Relaxed crystal structures

TiNi3 (P63/mmc), relaxed in PBE:
{"group": "P6_3/mmc", "cell": {"a": 5.107, "c": 8.332}, "sites": [["Ti", "2a", 0, 0, 0], ["Ti", "2c", "1/3", "2/3", 0.25], ["Ni", "6g", 0.5, 0, 0], ["Ni", "6h", 0.8282, 0.6564, 0.25]]}

Ti2Ni3Si (P63/mmc), relaxed in PBE:
{"group": "P6_3/mmc", "cell": {"a": 4.825, "c": 7.539}, "sites": [["Ti", "4f", "1/3", "2/3", 0.0533], ["Si", "2a", 0, 0, 0], ["Ni", "6h", 0.8306, 0.6612, 0.25]]}

Ti2Ni5Pt (Cmcm), relaxed in PBE:
{"group": "Cmcm", "cell": {"a": 5.227, "b": 8.991, "c": 8.486}, "sites": [["Ti", "4a", 0, 0, 0], ["Ti", "4c", 0, 0.3338, 0.25], ["Ni", "4b", 0, 0.5, 0], ["Ni", "8d", 0.25, 0.25, 0], ["Pt", "4c", 0, 0.8263, 0.25], ["Ni", "8g", 0.2439, 0.5829, 0.25]]}

TiNi3 (R-3m), relaxed in PBE:
{"group": "R-3m", "cell": {"a": 5.107, "c": 18.758}, "sites": [["Ti", "3a", 0, 0, 0], ["Ti", "6c", 0, 0, 0.2189], ["Ni", "9e", 0.5, 0, 0], ["Ni", "18h", 0.4948, 0.5052, 0.2229]]}

Ti2Ni5Pt (I4/mmm), relaxed in PBE:
{"group": "I4/mmm", "cell": {"a": 5.21, "c": 7.346}, "sites": [["Pt", "2a", 0, 0, 0], ["Ni", "2b", 0, 0, 0.5], ["Ti", "4c", 0, 0.5, 0], ["Ni", "8f", 0.25, 0.25, 0.25]]}

Ti3Ni4 (R-3), relaxed in PBE:
{"group": "R-3", "cell": {"a": 11.262, "c": 5.045}, "sites": [["Ni", "3a", 0, 0, 0], ["Ni", "3b", 0, 0, 0.5], ["Ti", "18f", 0.043, 0.2196, 0.2169], ["Ni", "18f", 0.2651, 0.2123, 0.2938]]}

TiNi3 (R-3m), relaxed in PBE:
{"group": "R-3m", "cell": {"a": 5.105, "c": 31.267}, "sites": [["Ti", "3a", 0, 0, 0], ["Ti", "6c", 0, 0, 0.1311], ["Ti", "6c", 0, 0, 0.4005], ["Ni", "9e", 0.5, 0, 0], ["Ni", "18h", 0.4998, 0.5002, 0.1338], ["Ni", "18h", 0.4945, 0.5055, 0.4]]}

Ti2Ni5Pd (Cmcm), relaxed in PBE:
{"group": "Cmcm", "cell": {"a": 5.214, "b": 8.965, "c": 8.478}, "sites": [["Ti", "4a", 0, 0, 0], ["Ti", "4c", 0, 0.3321, 0.25], ["Ni", "4b", 0, 0.5, 0], ["Ni", "8d", 0.25, 0.25, 0], ["Pd", "4c", 0, 0.8272, 0.25], ["Ni", "8g", 0.2435, 0.583, 0.25]]}
